Relaxed structures: PtSTe on ZrNBr

In the stack, the two sheets are strained by up to about 3% to share a cell.

The stack (Br14N14Pt7S7Te7Zr14), relaxed in r2SCAN+rVV10:
63
Lattice="9.7899 0 0 4.895 8.4783 0 0 0 26.9415" pbc="T T F"
Br 2.098 0.404 7.038
Br 8.391 1.615 7.038
Br 4.895 2.826 7.037
Br 11.188 4.037 7.038
Br 7.692 5.248 7.038
Br 4.196 6.459 7.038
Br 10.489 7.671 7.038
Zr 0 0 8.996
Zr 6.295 1.211 8.996
Zr 2.796 2.421 8.996
Zr 9.091 3.634 8.996
Zr 5.593 4.846 8.996
Zr 11.887 6.056 8.996
Zr 8.391 7.267 8.996
N 4.197 0.807 9.422
N 10.487 2.018 9.422
N 6.992 3.231 9.422
N 3.496 4.439 9.422
N 9.79 5.652 9.422
N 6.294 6.864 9.422
N 12.588 8.073 9.422
N 0 0 11.138
N 6.295 1.211 11.134
N 2.794 2.421 11.135
N 9.091 3.635 11.135
N 5.593 4.847 11.135
N 11.888 6.054 11.136
N 8.392 7.266 11.136
Zr 4.196 0.807 11.555
Zr 10.489 2.019 11.558
Zr 6.993 3.231 11.555
Zr 3.496 4.44 11.556
Zr 9.79 5.652 11.555
Zr 6.293 6.864 11.559
Zr 12.588 8.074 11.557
Br 2.1 0.398 13.526
Br 8.393 1.623 13.52
Br 4.891 2.823 13.506
Br 11.186 4.034 13.529
Br 7.688 5.253 13.525
Br 4.193 6.459 13.528
Br 10.499 7.671 13.52
Te 5.907 6.63 17.248
Te 7.999 0.569 17.255
Te 1.708 1.791 17.252
Te 5.208 2.997 17.266
Te 8.706 4.205 17.252
Te 12.198 5.419 17.25
Te 9.395 7.841 17.256
Pt 0.31 0.17 18.734
Pt 3.805 1.381 18.74
Pt 7.306 2.591 18.74
Pt 10.801 3.805 18.739
Pt 4.507 5.017 18.738
Pt 8.001 6.225 18.737
Pt 11.497 7.435 18.737
S 5.906 0.975 19.972
S 9.404 2.188 19.973
S 3.107 3.403 19.974
S 6.604 4.611 19.973
S 10.098 5.822 19.974
S 13.596 7.036 19.969
S 7.301 8.243 19.97
